Relaxed structures from a DFT study of Al on Si's site next to a vacancy of O in Si2N2O (Cmc21)

They can include metastable forms, forms that only their symmetry keeps from distorting, and reference structures, such as a clean host or a free molecule. Many lattices were held, and may come from another functional. Learned potentials proposed many of the starting structures, and made any amorphous part.

A supercell with the defect (1 Al, 64 N, 31 O and 63 Si atoms, net moment 1 μB), relaxed in HSE06:
159
Lattice="4.4423 8.2515 -9.7118 -4.4423 -8.2515 -9.7118 -13.327 -2.7505 0" pbc="T T T"
N -1.952 -0.679 -18.665
Si -11.753 -3.577 -17
Si -10.461 -0.825 -16.997
Si -7.319 -0.839 -16.995
Si -1.57 -0.832 -16.993
O -13.325 -3.907 -16.763
O -8.892 -1.148 -16.741
N -11.392 -2.063 -16.252
N -6.395 -2.082 -16.239
N -2.497 -2.067 -16.236
N -6.935 0.661 -16.227
N -1.934 0.678 -16.238
Si -10.46 -4.674 -14.575
Si -7.314 -4.675 -14.575
Si -11.757 -1.916 -14.578
Si -6.017 -1.924 -14.571
Si -2.869 -1.922 -14.563
Si -10.46 0.83 -14.568
Si -7.314 0.822 -14.563
Si -1.568 0.826 -14.563
O -8.884 -4.352 -14.334
O -4.444 -1.603 -14.325
O -8.887 1.148 -14.326
O 0 1.163 -14.326
N -10.816 -6.2 -13.849
N -11.391 -3.425 -13.841
N -6.391 -3.434 -13.814
N -2.499 -3.43 -13.807
N -10.834 -0.678 -13.814
N -6.94 -0.687 -13.808
N -1.94 -0.683 -13.81
N -6.392 2.067 -13.808
N -2.498 2.065 -13.813
Si -7.318 -6.35 -12.155
Si -10.449 -6.332 -12.172
Si -11.73 -3.581 -12.159
Si -6.016 -3.575 -12.148
Si -2.869 -3.58 -12.135
Si -10.465 -0.824 -12.14
Si -7.319 -0.826 -12.141
Si -1.555 -0.834 -12.139
Si -6.012 1.922 -12.139
Si -2.867 1.915 -12.139
Si -1.574 4.67 -12.141
Si 1.571 4.677 -12.141
O -8.878 -6.691 -11.92
O -13.309 -3.906 -11.9
O -4.448 -3.902 -11.888
O -8.889 -1.143 -11.894
O -4.44 1.597 -11.896
O -0.001 4.354 -11.902
N -10.752 -4.802 -11.495
N -15.268 -7.567 -11.379
N -11.369 -7.571 -11.39
N -6.951 -4.828 -11.391
N -11.378 -2.068 -11.386
N -6.403 -2.077 -11.385
N -2.494 -2.069 -11.385
N -10.831 0.688 -11.386
N -6.934 0.678 -11.384
N -1.941 0.674 -11.388
N -6.387 3.43 -11.383
N -2.493 3.424 -11.387
N 1.944 6.185 -11.384
Si -16.196 -10.165 -9.71
Si -14.872 -7.419 -9.711
Si -11.719 -7.439 -9.705
Si -6.014 -7.434 -9.712
Al -10.438 -4.686 -9.736
Si -7.293 -4.701 -9.722
Si -11.74 -1.912 -9.704
Si -6.032 -1.917 -9.718
Si -2.866 -1.929 -9.713
Si -10.459 0.845 -9.713
Si -7.313 0.837 -9.715
Si -1.568 0.824 -9.715
Si -6.012 3.582 -9.712
Si -2.867 3.57 -9.714
Si -1.579 6.315 -9.714
Si 1.565 6.333 -9.713
O -13.299 -7.1 -9.473
O -4.448 -7.09 -9.463
O -4.453 -1.653 -9.468
O 0.003 1.137 -9.476
O -8.883 1.164 -9.478
O -4.438 3.9 -9.471
O -0.007 6.652 -9.474
N -11.405 -8.969 -8.96
N -15.267 -8.926 -8.959
N -2.473 -3.429 -8.957
N -6.942 -0.676 -8.962
N -1.958 -0.68 -8.957
N -10.842 -0.648 -8.953
N -6.385 2.072 -8.959
N -2.496 2.062 -8.96
N -6.939 4.826 -8.961
N -1.936 4.804 -8.96
N 1.948 4.834 -8.953
N -10.753 -6.266 -8.933
N -6.96 -6.192 -8.945
N -11.294 -3.352 -8.905
N -6.463 -3.421 -8.947
Si -10.456 -6.349 -7.27
Si -7.316 -6.337 -7.257
Si -11.731 -3.56 -7.278
Si -6.03 -3.575 -7.275
Si -2.866 -3.576 -7.291
Si -10.467 -0.822 -7.283
Si -7.32 -0.825 -7.29
Si -1.562 -0.831 -7.289
Si -6.013 1.923 -7.287
Si -2.868 1.914 -7.287
Si -1.57 4.665 -7.286
Si 1.575 4.676 -7.281
O -13.313 -3.892 -7.065
O -4.451 -3.89 -7.091
O -8.89 -1.153 -7.059
O -8.877 -6.649 -6.984
O -4.441 1.594 -7.046
O 0.003 4.353 -7.039
N -15.285 -7.571 -6.527
N -10.83 -4.827 -6.523
N -6.939 -4.822 -6.523
N -11.375 -2.057 -6.502
N -6.399 -2.069 -6.53
N -2.489 -2.071 -6.53
N -10.829 0.687 -6.523
N -6.945 0.679 -6.541
N -1.941 0.676 -6.53
N -6.383 3.434 -6.539
N -2.492 3.422 -6.532
Si -10.461 -4.676 -4.853
Si -6.019 -1.923 -4.856
Si -2.869 -1.921 -4.86
Si -10.458 0.83 -4.851
Si -7.314 0.822 -4.868
Si -1.567 0.826 -4.859
Si -7.316 -4.676 -4.847
Si -11.751 -1.918 -4.84
O -8.886 -4.355 -4.607
O -4.444 -1.604 -4.627
O -8.884 1.149 -4.617
O 0.001 1.146 -4.599
N -11.376 -3.43 -4.092
N -6.387 -3.434 -4.103
N -2.496 -3.427 -4.101
N -10.834 -0.672 -4.088
N -6.944 -0.685 -4.105
N -1.949 -0.679 -4.099
N -2.489 2.071 -4.105
Si -11.751 -3.577 -2.423
Si -10.455 -0.824 -2.421
Si -7.31 -0.825 -2.428
Si -1.57 -0.831 -2.429
O -13.325 -3.9 -2.183
O -8.883 -1.148 -2.183
N -11.384 -2.066 -1.669
N -6.393 -2.076 -1.676
N -1.94 0.682 -1.671
